Relaxed structures from a DFT study of these cases:
- a single Al adatom on bare TiN(111), ending in Ti
- a 2-atom Al cluster on bare TiN(111), ending in Ti
- a 3-atom Al cluster on bare TiN(111), ending in Ti
- a 4-atom Al cluster on bare TiN(111), ending in Ti
- a 5-atom Al cluster on bare TiN(111), ending in Ti
- a 6-atom Al cluster on bare TiN(111), ending in Ti

They can include metastable forms and reference structures, such as a clean host or a free molecule. Learned potentials proposed many of the starting structures, and made any amorphous part.

A clean slab (N36O12Ti48, net moment 9.1 μB), relaxed in r2SCAN+rVV10 with the first 48 atoms held:
96
Lattice="10.3475 0 0 -5.1737 8.9612 0 0 0 26.7" pbc="T T F"
O 1.725 0 2
O 6.898 0 2
O -0.862 1.494 2
O 4.311 1.494 2
O 1.725 2.987 2
O 6.898 2.987 2
O -0.862 4.481 2
O 4.311 4.481 2
O -3.449 5.974 2
O 1.725 5.974 2
O -0.862 7.468 2
O 4.311 7.468 2
Ti 3.449 0 2.95
Ti 8.623 0 2.95
Ti 0.862 1.494 2.95
Ti 6.036 1.494 2.95
Ti -1.725 2.987 2.95
Ti 3.449 2.987 2.95
Ti 0.862 4.481 2.95
Ti 6.036 4.481 2.95
Ti -1.725 5.974 2.95
Ti 3.449 5.974 2.95
Ti -4.311 7.468 2.95
Ti 0.862 7.468 2.95
N 0 0 4.17
N 5.174 0 4.17
N 2.587 1.494 4.17
N 7.761 1.494 4.17
N 0 2.987 4.17
N 5.174 2.987 4.17
N -2.587 4.481 4.17
N 2.587 4.481 4.17
N 0 5.974 4.17
N 5.174 5.974 4.17
N -2.587 7.468 4.17
N 2.587 7.468 4.17
Ti 1.725 0 5.389
Ti 6.898 0 5.389
Ti -0.862 1.494 5.389
Ti 4.311 1.494 5.389
Ti 1.725 2.987 5.389
Ti 6.898 2.987 5.389
Ti -0.862 4.481 5.389
Ti 4.311 4.481 5.389
Ti -3.449 5.974 5.389
Ti 1.725 5.974 5.389
Ti -0.862 7.468 5.389
Ti 4.311 7.468 5.389
N 3.449 0 6.629
N 8.623 0 6.629
N 0.862 1.494 6.629
N 6.036 1.494 6.629
N -1.725 2.987 6.629
N 3.449 2.987 6.629
N 0.862 4.481 6.629
N 6.036 4.481 6.629
N -1.725 5.974 6.629
N 3.449 5.974 6.629
N -4.311 7.468 6.629
N 0.862 7.468 6.629
Ti 0 0 7.868
Ti 5.174 0 7.868
Ti 2.587 1.494 7.868
Ti 7.761 1.494 7.868
Ti 0 2.987 7.868
Ti 5.174 2.987 7.868
Ti -2.587 4.481 7.868
Ti 2.587 4.481 7.868
Ti 0 5.974 7.868
Ti 5.174 5.974 7.868
Ti -2.587 7.468 7.868
Ti 2.587 7.468 7.868
N 1.725 0 9.083
N 6.898 0 9.083
N -0.862 1.494 9.083
N 4.311 1.494 9.083
N 1.725 2.987 9.083
N 6.898 2.987 9.083
N -0.862 4.481 9.083
N 4.311 4.481 9.083
N -3.449 5.974 9.083
N 1.725 5.974 9.083
N -0.862 7.468 9.083
N 4.311 7.468 9.083
Ti 3.449 0 10.21
Ti 8.623 0 10.21
Ti 0.862 1.494 10.21
Ti 6.036 1.494 10.21
Ti -1.725 2.987 10.21
Ti 3.449 2.987 10.21
Ti 0.862 4.481 10.21
Ti 6.036 4.481 10.21
Ti -1.725 5.974 10.21
Ti 3.449 5.974 10.21
Ti -4.311 7.468 10.21
Ti 0.862 7.468 10.21

A clean slab (N36O12Ti48, net moment 7.1 μB), relaxed in PBEsol with the first 48 atoms held:
96
Lattice="10.3475 0 0 -5.1737 8.9612 0 0 0 26.7" pbc="T T F"
O 1.725 0 2
O 6.898 0 2
O -0.862 1.494 2
O 4.311 1.494 2
O 1.725 2.987 2
O 6.898 2.987 2
O -0.862 4.481 2
O 4.311 4.481 2
O -3.449 5.974 2
O 1.725 5.974 2
O -0.862 7.468 2
O 4.311 7.468 2
Ti 3.449 0 2.95
Ti 8.623 0 2.95
Ti 0.862 1.494 2.95
Ti 6.036 1.494 2.95
Ti -1.725 2.987 2.95
Ti 3.449 2.987 2.95
Ti 0.862 4.481 2.95
Ti 6.036 4.481 2.95
Ti -1.725 5.974 2.95
Ti 3.449 5.974 2.95
Ti -4.311 7.468 2.95
Ti 0.862 7.468 2.95
N 0 0 4.17
N 5.174 0 4.17
N 2.587 1.494 4.17
N 7.761 1.494 4.17
N 0 2.987 4.17
N 5.174 2.987 4.17
N -2.587 4.481 4.17
N 2.587 4.481 4.17
N 0 5.974 4.17
N 5.174 5.974 4.17
N -2.587 7.468 4.17
N 2.587 7.468 4.17
Ti 1.725 0 5.389
Ti 6.898 0 5.389
Ti -0.862 1.494 5.389
Ti 4.311 1.494 5.389
Ti 1.725 2.987 5.389
Ti 6.898 2.987 5.389
Ti -0.862 4.481 5.389
Ti 4.311 4.481 5.389
Ti -3.449 5.974 5.389
Ti 1.725 5.974 5.389
Ti -0.862 7.468 5.389
Ti 4.311 7.468 5.389
N 3.449 0 6.612
N 8.623 0 6.612
N 0.862 1.494 6.612
N 6.036 1.494 6.612
N -1.725 2.987 6.612
N 3.449 2.987 6.612
N 0.862 4.481 6.612
N 6.036 4.481 6.612
N -1.725 5.974 6.612
N 3.449 5.974 6.612
N -4.311 7.468 6.612
N 0.862 7.468 6.612
Ti 0 0 7.841
Ti 5.174 0 7.841
Ti 2.587 1.494 7.841
Ti 7.761 1.494 7.841
Ti 0 2.987 7.841
Ti 5.174 2.987 7.841
Ti -2.587 4.481 7.841
Ti 2.587 4.481 7.841
Ti 0 5.974 7.841
Ti 5.174 5.974 7.841
Ti -2.587 7.468 7.841
Ti 2.587 7.468 7.841
N 1.725 0 9.062
N 6.898 0 9.062
N -0.862 1.494 9.062
N 4.311 1.494 9.062
N 1.725 2.987 9.062
N 6.898 2.987 9.062
N -0.862 4.481 9.062
N 4.311 4.481 9.062
N -3.449 5.974 9.062
N 1.725 5.974 9.062
N -0.862 7.468 9.062
N 4.311 7.468 9.062
Ti 3.449 0 10.146
Ti 8.623 0 10.146
Ti 0.862 1.494 10.146
Ti 6.036 1.494 10.146
Ti -1.725 2.987 10.146
Ti 3.449 2.987 10.146
Ti 0.862 4.481 10.146
Ti 6.036 4.481 10.146
Ti -1.725 5.974 10.146
Ti 3.449 5.974 10.146
Ti -4.311 7.468 10.146
Ti 0.862 7.468 10.146

A slab (AlN36O12Ti48, net moment 5.2 μB), relaxed in PBEsol with the first 48 atoms held:
97
Lattice="10.3475 0 0 -5.1737 8.9612 0 0 0 26.7" pbc="T T F"
O 1.725 0 2
O 6.898 0 2
O -0.862 1.494 2
O 4.311 1.494 2
O 1.725 2.987 2
O 6.898 2.987 2
O -0.862 4.481 2
O 4.311 4.481 2
O -3.449 5.974 2
O 1.725 5.974 2
O -0.862 7.468 2
O 4.311 7.468 2
Ti 3.449 0 2.95
Ti 8.623 0 2.95
Ti 0.862 1.494 2.95
Ti 6.036 1.494 2.95
Ti -1.725 2.987 2.95
Ti 3.449 2.987 2.95
Ti 0.862 4.481 2.95
Ti 6.036 4.481 2.95
Ti -1.725 5.974 2.95
Ti 3.449 5.974 2.95
Ti -4.312 7.468 2.95
Ti 0.862 7.468 2.95
N 0 0 4.17
N 5.174 0 4.17
N 2.587 1.494 4.17
N 7.761 1.494 4.17
N 0 2.987 4.17
N 5.174 2.987 4.17
N -2.587 4.481 4.17
N 2.587 4.481 4.17
N 0 5.974 4.17
N 5.174 5.974 4.17
N -2.587 7.468 4.17
N 2.587 7.468 4.17
Ti 1.725 0 5.389
Ti 6.898 0 5.389
Ti -0.862 1.494 5.389
Ti 4.311 1.494 5.389
Ti 1.725 2.987 5.389
Ti 6.898 2.987 5.389
Ti -0.862 4.481 5.389
Ti 4.311 4.481 5.389
Ti -3.449 5.974 5.389
Ti 1.725 5.974 5.389
Ti -0.862 7.468 5.389
Ti 4.311 7.468 5.389
N 3.444 0 6.614
N 8.626 0.005 6.607
N 0.865 1.498 6.614
N 6.037 1.491 6.613
N -1.723 2.992 6.614
N 3.451 2.982 6.614
N 0.864 4.483 6.613
N 6.039 4.476 6.614
N -1.73 5.974 6.614
N 3.452 5.969 6.608
N 0.856 7.468 6.608
N 6.033 7.468 6.613
Ti 0.002 0.009 7.837
Ti 2.587 1.493 7.848
Ti 7.767 1.5 7.837
Ti 0.003 2.993 7.847
Ti 5.177 2.981 7.847
Ti -2.587 4.48 7.848
Ti 2.594 4.474 7.837
Ti -0.009 5.977 7.837
Ti 5.176 5.965 7.837
Ti -2.594 7.467 7.847
Ti 2.587 7.468 7.817
Ti -0.009 8.958 7.837
N 6.898 0 9.038
N 1.725 5.974 9.039
N 4.311 7.468 9.038
N -0.856 1.505 9.059
N 4.315 1.491 9.076
N 1.726 2.991 9.075
N 6.899 2.983 9.076
N -0.859 4.484 9.075
N 4.318 4.47 9.06
N 6.894 5.976 9.076
N -0.875 7.468 9.06
N -3.453 8.96 9.075
Ti 3.445 5.983 10.136
Ti 0.871 7.468 10.135
Ti 3.445 8.955 10.134
Ti 0.858 1.501 10.153
Ti 6.054 1.465 10.165
Ti -1.716 2.987 10.153
Ti 3.458 2.988 10.153
Ti 0.878 4.509 10.164
Ti 6.031 4.474 10.153
Ti -1.728 5.983 10.153
Ti 6.003 7.469 10.165
Ti -1.728 8.954 10.153
Al 2.591 7.481 12.151

A slab (AlN36O12Ti48, net moment 7.5 μB), relaxed in r2SCAN+rVV10 with the first 48 atoms held:
97
Lattice="10.3475 0 0 -5.1737 8.9612 0 0 0 26.7" pbc="T T F"
O 1.725 0 2
O 6.898 0 2
O -0.862 1.494 2
O 4.311 1.494 2
O 1.725 2.987 2
O 6.898 2.987 2
O -0.862 4.481 2
O 4.311 4.481 2
O -3.449 5.974 2
O 1.725 5.974 2
O -0.862 7.468 2
O 4.311 7.468 2
Ti 3.449 0 2.95
Ti 8.623 0 2.95
Ti 0.862 1.494 2.95
Ti 6.036 1.494 2.95
Ti -1.725 2.987 2.95
Ti 3.449 2.987 2.95
Ti 0.862 4.481 2.95
Ti 6.036 4.481 2.95
Ti -1.725 5.974 2.95
Ti 3.449 5.974 2.95
Ti -4.312 7.468 2.95
Ti 0.862 7.468 2.95
N 0 0 4.17
N 5.174 0 4.17
N 2.587 1.494 4.17
N 7.761 1.494 4.17
N 0 2.987 4.17
N 5.174 2.987 4.17
N -2.587 4.481 4.17
N 2.587 4.481 4.17
N 0 5.974 4.17
N 5.174 5.974 4.17
N -2.587 7.468 4.17
N 2.587 7.468 4.17
Ti 1.725 0 5.389
Ti 6.898 0 5.389
Ti -0.862 1.494 5.389
Ti 4.311 1.494 5.389
Ti 1.725 2.987 5.389
Ti 6.898 2.987 5.389
Ti -0.862 4.481 5.389
Ti 4.311 4.481 5.389
Ti -3.449 5.974 5.389
Ti 1.725 5.974 5.389
Ti -0.862 7.468 5.389
Ti 4.311 7.468 5.389
N 3.446 0.001 6.63
N 8.625 0.005 6.623
N 0.865 1.496 6.63
N 6.037 1.492 6.629
N -1.724 2.991 6.63
N 3.45 2.984 6.63
N 0.864 4.483 6.629
N 6.039 4.478 6.63
N -1.728 5.973 6.63
N 3.452 5.97 6.623
N 0.857 7.468 6.623
N 6.034 7.468 6.629
Ti 2.587 7.468 7.846
Ti 0.002 0.006 7.862
Ti 2.587 1.494 7.874
Ti 7.765 1.498 7.862
Ti 0.001 2.988 7.874
Ti 5.174 2.986 7.874
Ti -2.587 4.481 7.874
Ti 2.591 4.476 7.862
Ti -0.006 5.976 7.862
Ti 5.175 5.968 7.862
Ti -2.588 7.468 7.874
Ti -0.006 8.96 7.862
N 1.723 0 9.094
N 6.897 0.002 9.064
N -0.859 1.5 9.078
N 4.312 1.492 9.094
N 1.726 2.989 9.094
N 6.9 2.986 9.094
N -0.862 4.483 9.094
N 4.315 4.475 9.078
N 1.724 5.973 9.065
N 6.896 5.974 9.094
N -0.869 7.468 9.078
N 4.314 7.468 9.064
Ti 0.851 1.498 10.218
Ti 6.048 1.474 10.225
Ti -1.716 2.979 10.218
Ti 3.459 2.995 10.218
Ti 0.873 4.501 10.224
Ti 6.025 4.477 10.218
Ti -1.722 5.986 10.218
Ti 3.444 5.984 10.193
Ti 0.873 7.468 10.193
Ti 6.013 7.468 10.225
Ti -1.722 8.949 10.217
Ti 3.444 8.953 10.192
Al 2.587 7.474 12.252

A clean slab (N36O12Ti48, net moment 8.1 μB), relaxed in RPBE with the first 48 atoms held:
96
Lattice="10.3475 0 0 -5.1737 8.9612 0 0 0 26.7" pbc="T T F"
O 1.725 0 2
O 6.898 0 2
O -0.862 1.494 2
O 4.311 1.494 2
O 1.725 2.987 2
O 6.898 2.987 2
O -0.862 4.481 2
O 4.311 4.481 2
O -3.449 5.974 2
O 1.725 5.974 2
O -0.862 7.468 2
O 4.311 7.468 2
Ti 3.449 0 2.95
Ti 8.623 0 2.95
Ti 0.862 1.494 2.95
Ti 6.036 1.494 2.95
Ti -1.725 2.987 2.95
Ti 3.449 2.987 2.95
Ti 0.862 4.481 2.95
Ti 6.036 4.481 2.95
Ti -1.725 5.974 2.95
Ti 3.449 5.974 2.95
Ti -4.311 7.468 2.95
Ti 0.862 7.468 2.95
N 0 0 4.17
N 5.174 0 4.17
N 2.587 1.494 4.17
N 7.761 1.494 4.17
N 0 2.987 4.17
N 5.174 2.987 4.17
N -2.587 4.481 4.17
N 2.587 4.481 4.17
N 0 5.974 4.17
N 5.174 5.974 4.17
N -2.587 7.468 4.17
N 2.587 7.468 4.17
Ti 1.725 0 5.389
Ti 6.898 0 5.389
Ti -0.862 1.494 5.389
Ti 4.311 1.494 5.389
Ti 1.725 2.987 5.389
Ti 6.898 2.987 5.389
Ti -0.862 4.481 5.389
Ti 4.311 4.481 5.389
Ti -3.449 5.974 5.389
Ti 1.725 5.974 5.389
Ti -0.862 7.468 5.389
Ti 4.311 7.468 5.389
N 3.449 0 6.661
N 8.623 0 6.661
N 0.862 1.494 6.661
N 6.036 1.494 6.661
N -1.725 2.987 6.661
N 3.449 2.987 6.661
N 0.862 4.481 6.661
N 6.036 4.481 6.661
N -1.725 5.974 6.661
N 3.449 5.974 6.661
N -4.311 7.468 6.661
N 0.862 7.468 6.661
Ti 0 0 7.922
Ti 5.174 0 7.922
Ti 2.587 1.494 7.922
Ti 7.761 1.494 7.922
Ti 0 2.987 7.922
Ti 5.174 2.987 7.922
Ti -2.587 4.481 7.922
Ti 2.587 4.481 7.922
Ti 0 5.974 7.922
Ti 5.174 5.974 7.922
Ti -2.587 7.468 7.922
Ti 2.587 7.468 7.922
N 1.725 0 9.163
N 6.898 0 9.163
N -0.862 1.494 9.163
N 4.311 1.494 9.163
N 1.725 2.987 9.163
N 6.898 2.987 9.163
N -0.862 4.481 9.163
N 4.311 4.481 9.163
N -3.449 5.974 9.163
N 1.725 5.974 9.163
N -0.862 7.468 9.163
N 4.311 7.468 9.163
Ti 3.449 0 10.3
Ti 8.623 0 10.3
Ti 0.862 1.494 10.3
Ti 6.036 1.494 10.3
Ti -1.725 2.987 10.3
Ti 3.449 2.987 10.3
Ti 0.862 4.481 10.3
Ti 6.036 4.481 10.3
Ti -1.725 5.974 10.3
Ti 3.449 5.974 10.3
Ti -4.311 7.468 10.3
Ti 0.862 7.468 10.3

A slab (AlN36O12Ti48, net moment 6.2 μB), relaxed in RPBE with the first 48 atoms held:
97
Lattice="10.3475 0 0 -5.1737 8.9612 0 0 0 26.7" pbc="T T F"
O 1.725 0 2
O 6.898 0 2
O -0.862 1.494 2
O 4.311 1.494 2
O 1.725 2.987 2
O 6.898 2.987 2
O -0.862 4.481 2
O 4.311 4.481 2
O -3.449 5.974 2
O 1.725 5.974 2
O -0.862 7.468 2
O 4.311 7.468 2
Ti 3.449 0 2.95
Ti 8.623 0 2.95
Ti 0.862 1.494 2.95
Ti 6.036 1.494 2.95
Ti -1.725 2.987 2.95
Ti 3.449 2.987 2.95
Ti 0.862 4.481 2.95
Ti 6.036 4.481 2.95
Ti -1.725 5.974 2.95
Ti 3.449 5.974 2.95
Ti -4.312 7.468 2.95
Ti 0.862 7.468 2.95
N 0 0 4.17
N 5.174 0 4.17
N 2.587 1.494 4.17
N 7.761 1.494 4.17
N 0 2.987 4.17
N 5.174 2.987 4.17
N -2.587 4.481 4.17
N 2.587 4.481 4.17
N 0 5.974 4.17
N 5.174 5.974 4.17
N -2.587 7.468 4.17
N 2.587 7.468 4.17
Ti 1.725 0 5.389
Ti 6.898 0 5.389
Ti -0.862 1.494 5.389
Ti 4.311 1.494 5.389
Ti 1.725 2.987 5.389
Ti 6.898 2.987 5.389
Ti -0.862 4.481 5.389
Ti 4.311 4.481 5.389
Ti -3.449 5.974 5.389
Ti 1.725 5.974 5.389
Ti -0.862 7.468 5.389
Ti 4.311 7.468 5.389
N 3.445 0.001 6.663
N 8.625 0.004 6.656
N 0.865 1.497 6.663
N 6.037 1.492 6.662
N -1.723 2.991 6.663
N 3.451 2.983 6.663
N 0.864 4.483 6.662
N 6.038 4.478 6.663
N -1.729 5.974 6.663
N 3.452 5.97 6.656
N 0.857 7.468 6.656
N 6.034 7.468 6.662
Ti 0.001 0.008 7.916
Ti 2.587 1.494 7.929
Ti 7.767 1.499 7.916
Ti 0.002 2.991 7.927
Ti 5.176 2.984 7.927
Ti -2.587 4.481 7.929
Ti 2.593 4.476 7.916
Ti -0.008 5.977 7.916
Ti 5.175 5.966 7.916
Ti -2.591 7.468 7.927
Ti 2.587 7.468 7.902
Ti -0.008 8.959 7.916
N 6.898 0.001 9.144
N 1.724 5.974 9.144
N 4.312 7.468 9.144
N 1.723 -0.001 9.175
N -0.857 1.502 9.158
N 4.313 1.492 9.175
N 1.725 2.989 9.175
N 6.899 2.985 9.175
N -0.861 4.482 9.175
N 4.316 4.472 9.158
N 6.896 5.975 9.175
N -0.872 7.468 9.158
Ti 0.854 1.498 10.307
Ti 6.051 1.468 10.317
Ti -1.716 2.983 10.307
Ti 3.457 2.992 10.307
Ti 0.877 4.506 10.317
Ti 6.028 4.476 10.307
Ti -1.725 5.984 10.307
Ti 3.447 5.979 10.29
Ti 0.867 7.468 10.289
Ti 6.006 7.468 10.317
Ti -1.725 8.952 10.307
Ti 3.447 8.957 10.289
Al 2.587 7.473 12.367

A slab (Al2N36O12Ti48, net moment 2.6 μB), relaxed in PBEsol with the first 48 atoms held:
98
Lattice="10.3475 0 0 -5.1737 8.9612 0 0 0 26.7" pbc="T T F"
O 1.725 0 2
O 6.898 0 2
O -0.862 1.494 2
O 4.311 1.494 2
O 1.725 2.987 2
O 6.898 2.987 2
O -0.862 4.481 2
O 4.311 4.481 2
O -3.449 5.974 2
O 1.725 5.974 2
O -0.862 7.468 2
O 4.311 7.468 2
Ti 3.449 0 2.95
Ti 8.623 0 2.95
Ti 0.862 1.494 2.95
Ti 6.036 1.494 2.95
Ti -1.725 2.987 2.95
Ti 3.449 2.987 2.95
Ti 0.862 4.481 2.95
Ti 6.036 4.481 2.95
Ti -1.725 5.974 2.95
Ti 3.449 5.974 2.95
Ti -4.312 7.468 2.95
Ti 0.862 7.468 2.95
N 0 0 4.17
N 5.174 0 4.17
N 2.587 1.494 4.17
N 7.761 1.494 4.17
N 0 2.987 4.17
N 5.174 2.987 4.17
N -2.587 4.481 4.17
N 2.587 4.481 4.17
N 0 5.974 4.17
N 5.174 5.974 4.17
N -2.587 7.468 4.17
N 2.587 7.468 4.17
Ti 1.725 0 5.389
Ti 6.898 0 5.389
Ti -0.862 1.494 5.389
Ti 4.311 1.494 5.389
Ti 1.725 2.987 5.389
Ti 6.898 2.987 5.389
Ti -0.862 4.481 5.389
Ti 4.311 4.481 5.389
Ti -3.449 5.974 5.389
Ti 1.725 5.974 5.389
Ti -0.862 7.468 5.389
Ti 4.311 7.468 5.389
N 3.459 0.002 6.607
N 8.621 0.001 6.617
N 0.859 1.503 6.607
N 6.044 1.488 6.612
N 3.453 2.994 6.6
N 8.621 2.984 6.614
N 0.853 4.485 6.612
N 6.045 4.481 6.606
N -1.723 5.973 6.617
N 3.444 5.982 6.606
N -4.309 7.473 6.602
N 0.861 7.464 6.614
Ti -0.001 0.016 7.827
Ti 2.585 1.491 7.819
Ti -0.004 2.991 7.849
Ti 5.196 2.98 7.822
Ti 2.57 4.495 7.822
Ti 7.761 4.476 7.849
Ti 5.17 5.968 7.817
Ti -2.573 7.476 7.827
Ti 2.582 7.466 7.849
Ti 0.005 8.96 7.849
Ti 7.761 1.486 7.859
Ti -0.006 5.971 7.859
N 1.742 0.031 9.042
N 4.315 4.487 8.997
N -3.444 5.97 9.034
N 4.305 7.47 9.034
N -0.86 1.493 9.079
N 4.33 1.475 9.055
N 1.698 2.994 9.055
N 6.903 2.985 9.078
N -0.867 4.485 9.087
N 1.72 5.977 9.079
N -0.864 7.469 9.079
N 1.73 8.96 9.087
Ti 3.453 2.993 10.033
Ti -4.306 7.478 10.055
Ti 3.449 0.008 10.153
Ti 0.87 1.497 10.153
Ti 6.035 1.51 10.17
Ti -1.723 2.987 10.155
Ti 0.877 4.489 10.17
Ti 6.015 4.499 10.165
Ti -1.756 5.984 10.173
Ti 3.476 5.965 10.165
Ti 0.861 7.469 10.156
Ti 3.473 8.94 10.173
Al 4.082 4.08 12.246
Al 5.367 6.305 12.227

A slab (Al2N36O12Ti48, net moment 2.7 μB), relaxed in PBEsol with the first 48 atoms held:
98
Lattice="10.3475 0 0 -5.1737 8.9612 0 0 0 26.7" pbc="T T F"
O 1.725 0 2
O 6.898 0 2
O -0.862 1.494 2
O 4.311 1.494 2
O 1.725 2.987 2
O 6.898 2.987 2
O -0.862 4.481 2
O 4.311 4.481 2
O -3.449 5.974 2
O 1.725 5.974 2
O -0.862 7.468 2
O 4.311 7.468 2
Ti 3.449 0 2.95
Ti 8.623 0 2.95
Ti 0.862 1.494 2.95
Ti 6.036 1.494 2.95
Ti -1.725 2.987 2.95
Ti 3.449 2.987 2.95
Ti 0.862 4.481 2.95
Ti 6.036 4.481 2.95
Ti -1.725 5.974 2.95
Ti 3.449 5.974 2.95
Ti -4.312 7.468 2.95
Ti 0.862 7.468 2.95
N 0 0 4.17
N 5.174 0 4.17
N 2.587 1.494 4.17
N 7.761 1.494 4.17
N 0 2.987 4.17
N 5.174 2.987 4.17
N -2.587 4.481 4.17
N 2.587 4.481 4.17
N 0 5.974 4.17
N 5.174 5.974 4.17
N -2.587 7.468 4.17
N 2.587 7.468 4.17
Ti 1.725 0 5.389
Ti 6.898 0 5.389
Ti -0.862 1.494 5.389
Ti 4.311 1.494 5.389
Ti 1.725 2.987 5.389
Ti 6.898 2.987 5.389
Ti -0.862 4.481 5.389
Ti 4.311 4.481 5.389
Ti -3.449 5.974 5.389
Ti 1.725 5.974 5.389
Ti -0.862 7.468 5.389
Ti 4.311 7.468 5.389
N 3.448 0.011 6.607
N 0.861 1.492 6.615
N 6.041 1.499 6.6
N -1.716 2.986 6.609
N 3.439 2.991 6.612
N 0.861 4.478 6.617
N 6.033 4.488 6.604
N -1.721 5.979 6.603
N 3.446 5.97 6.613
N -4.311 7.472 6.615
N 0.871 7.467 6.608
N 3.457 8.957 6.612
Ti 7.781 1.485 7.826
Ti 5.158 3.001 7.818
Ti 7.761 4.474 7.819
Ti 0.011 5.979 7.829
Ti 5.168 5.979 7.838
Ti -2.584 7.486 7.828
Ti 2.591 7.466 7.848
Ti 0.002 8.957 7.821
Ti 2.583 1.499 7.85
Ti -0.005 2.982 7.856
Ti 2.578 4.475 7.858
Ti -5.172 8.957 7.859
N 6.898 2.995 9
N -0.863 4.47 9.05
N -3.45 5.985 9.018
N -0.845 7.496 9.046
N 1.73 0.001 9.081
N -0.861 1.497 9.088
N 4.292 1.501 9.053
N 1.72 2.99 9.089
N 4.299 4.484 9.064
N 1.725 5.973 9.078
N 4.318 7.467 9.083
N 1.745 8.937 9.056
Ti 6.046 1.496 10.039
Ti 6.046 4.494 10.132
Ti -1.723 5.984 10.065
Ti 3.463 0.007 10.156
Ti 8.629 0.009 10.164
Ti 0.865 1.495 10.156
Ti 3.476 2.994 10.176
Ti 8.578 3.008 10.189
Ti 0.836 4.485 10.172
Ti 3.452 5.972 10.155
Ti -4.282 7.446 10.171
Ti 0.865 7.47 10.151
Al 6.3 2.751 12.243
Al -2.595 4.891 12.225

A slab (Al2N36O12Ti48, net moment 2.3 μB), relaxed in PBEsol with the first 48 atoms held:
98
Lattice="10.3475 0 0 -5.1737 8.9612 0 0 0 26.7" pbc="T T F"
O 1.725 0 2
O 6.898 0 2
O -0.862 1.494 2
O 4.311 1.494 2
O 1.725 2.987 2
O 6.898 2.987 2
O -0.862 4.481 2
O 4.311 4.481 2
O -3.449 5.974 2
O 1.725 5.974 2
O -0.862 7.468 2
O 4.311 7.468 2
Ti 3.449 0 2.95
Ti 8.623 0 2.95
Ti 0.862 1.494 2.95
Ti 6.036 1.494 2.95
Ti -1.725 2.987 2.95
Ti 3.449 2.987 2.95
Ti 0.862 4.481 2.95
Ti 6.036 4.481 2.95
Ti -1.725 5.974 2.95
Ti 3.449 5.974 2.95
Ti -4.312 7.468 2.95
Ti 0.862 7.468 2.95
N 0 0 4.17
N 5.174 0 4.17
N 2.587 1.494 4.17
N 7.761 1.494 4.17
N 0 2.987 4.17
N 5.174 2.987 4.17
N -2.587 4.481 4.17
N 2.587 4.481 4.17
N 0 5.974 4.17
N 5.174 5.974 4.17
N -2.587 7.468 4.17
N 2.587 7.468 4.17
Ti 1.725 0 5.389
Ti 6.898 0 5.389
Ti -0.862 1.494 5.389
Ti 4.311 1.494 5.389
Ti 1.725 2.987 5.389
Ti 6.898 2.987 5.389
Ti -0.862 4.481 5.389
Ti 4.311 4.481 5.389
Ti -3.449 5.974 5.389
Ti 1.725 5.974 5.389
Ti -0.862 7.468 5.389
Ti 4.311 7.468 5.389
N 8.629 0.008 6.611
N 0.868 1.488 6.61
N 6.037 1.496 6.614
N 3.454 2.982 6.61
N 8.619 2.988 6.608
N 0.865 4.48 6.598
N 6.03 4.483 6.611
N -1.73 5.979 6.608
N 3.454 5.98 6.609
N -4.31 7.47 6.615
N 0.865 7.476 6.608
N -1.722 8.96 6.613
Ti 5.176 0.002 7.848
Ti 2.593 1.486 7.849
Ti 7.76 1.497 7.847
Ti 0.004 2.978 7.821
Ti 2.596 4.476 7.823
Ti 7.744 4.482 7.832
Ti -0.006 5.986 7.817
Ti 2.598 7.484 7.83
Ti 0.001 0.001 7.852
Ti 5.175 2.988 7.851
Ti 5.173 5.976 7.851
Ti -2.587 7.466 7.85
N 1.741 2.966 9.048
N -0.87 4.484 8.986
N 1.733 5.987 8.985
N 1.724 0.003 9.078
N 6.898 0.005 9.075
N -0.858 1.49 9.07
N 4.314 1.498 9.078
N 6.887 2.994 9.077
N 4.316 4.481 9.075
N -3.445 5.979 9.08
N -0.862 7.469 9.067
N 4.315 7.482 9.078
Ti -1.705 3.021 10.121
Ti 0.871 4.478 10.065
Ti 3.415 5.983 10.132
Ti 0.876 7.436 10.139
Ti 3.454 0.003 10.153
Ti 8.617 0.005 10.165
Ti 0.853 1.513 10.162
Ti 6.033 1.5 10.156
Ti 3.448 3.009 10.16
Ti 6.043 4.492 10.165
Ti -1.69 5.949 10.15
Ti -4.306 7.477 10.156
Al -0.627 4.325 12.245
Al 1.661 5.75 12.247
